Relaxed crystal structures

Sr8RhPa3F44 (P1), relaxed in r2SCAN:
{"group": "P1", "cell": {"a": 8.858, "b": 9.384, "c": 10.82, "alpha": 89.27, "beta": 86.61, "gamma": 88.76}, "sites": [["Sr", "1a", 0.7888, 0.7131, 0], ["Sr", "1a", 0.3242, 0.2186, 0.086], ["Sr", "1a", 0.2188, 0.7226, 0.0912], ["Sr", "1a", 0.8125, 0.2412, -0.0075], ["Sr", "1a", 0.2092, 0.2507, 0.4856], ["Sr", "1a", 0.7366, 0.7566, 0.5669], ["Sr", "1a", 0.7587, 0.2428, 0.597], ["Sr", "1a", 0.267, 0.748, 0.5007], ["Rh", "1a", 0.4493, 0.5252, 0.796], ["Pa", "1a", 0.5098, 0.4872, 0.294], ["Pa", "1a", 0.0101, -0.005, 0.2914], ["Pa", "1a", 0.004, -0.0588, 0.7693], ["F", "1a", 0.5221, -0.0357, 0.0002], ["F", "1a", -0.0135, 0.5824, 0.1413], ["F", "1a", 1.0387, 0.4297, 0.0762], ["F", "1a", 0.0482, 0.7745, -0.0802], ["F", "1a", 0.5553, 0.1448, -0.0318], ["F", "1a", 0.4961, 0.7929, 0.0267], ["F", "1a", 0.9435, 0.8559, 0.1446], ["F", "1a", 0.0866, 0.2692, 1.0002], ["F", "1a", 0.1271, 0.2053, 0.2621], ["F", "1a", 0.8332, 0.7578, 0.7739], ["F", "1a", 0.2821, 0.6033, 0.8888], ["F", "1a", 0.6102, 0.3546, 0.142], ["F", "1a", 0.5619, 0.5476, 0.9313], ["F", "1a", 0.3915, 0.6973, 0.2717], ["F", "1a", 0.3929, 0.3462, 0.8614], ["F", "1a", 0.6705, 0.62, 0.199], ["F", "1a", 0.8211, 0.4786, 0.9218], ["F", "1a", 0.3434, 0.4789, 0.1436], ["F", "1a", 0.3285, 0.5091, 0.6631], ["F", "1a", 0.6631, 0.3667, 0.4018], ["F", "1a", 0.6238, 0.4483, 0.7048], ["F", "1a", 0.2929, 0.4911, 0.4174], ["F", "1a", -0.0791, 0.5022, 0.4878], ["F", "1a", 0.5006, -0.1066, 0.5112], ["F", "1a", 0.2163, 0.8306, 0.7163], ["F", "1a", 0.482, 0.0684, 0.5492], ["F", "1a", 0.8525, 0.6089, 0.389], ["F", "1a", -0.0022, 0.374, 0.5993], ["F", "1a", 0.4633, 0.2443, 0.5881], ["F", "1a", 0.5395, 0.6198, 0.4626], ["F", "1a", 0.5122, 0.7042, 0.7318], ["F", "1a", 0.408, 0.2706, 0.3074], ["F", "1a", 0.9438, 0.1442, 0.4439], ["F", "1a", 0.0062, 0.8185, 0.5751], ["F", "1a", 0.1058, 0.7772, 0.319], ["F", "1a", 0.894, 0.1756, 0.7837], ["F", "1a", 0.8132, 0.905, 0.3815], ["F", "1a", 0.1224, 0.0861, 0.644], ["F", "1a", 0.2063, -0.0032, 0.4132], ["F", "1a", 0.7926, 0.9912, 0.6492], ["F", "1a", 0.8563, 0.1235, 0.1909], ["F", "1a", 0.143, 1.0388, 0.8931], ["F", "1a", 0.2098, 0.9784, 0.1488], ["F", "1a", 0.8359, -0.0284, 0.9305]]}
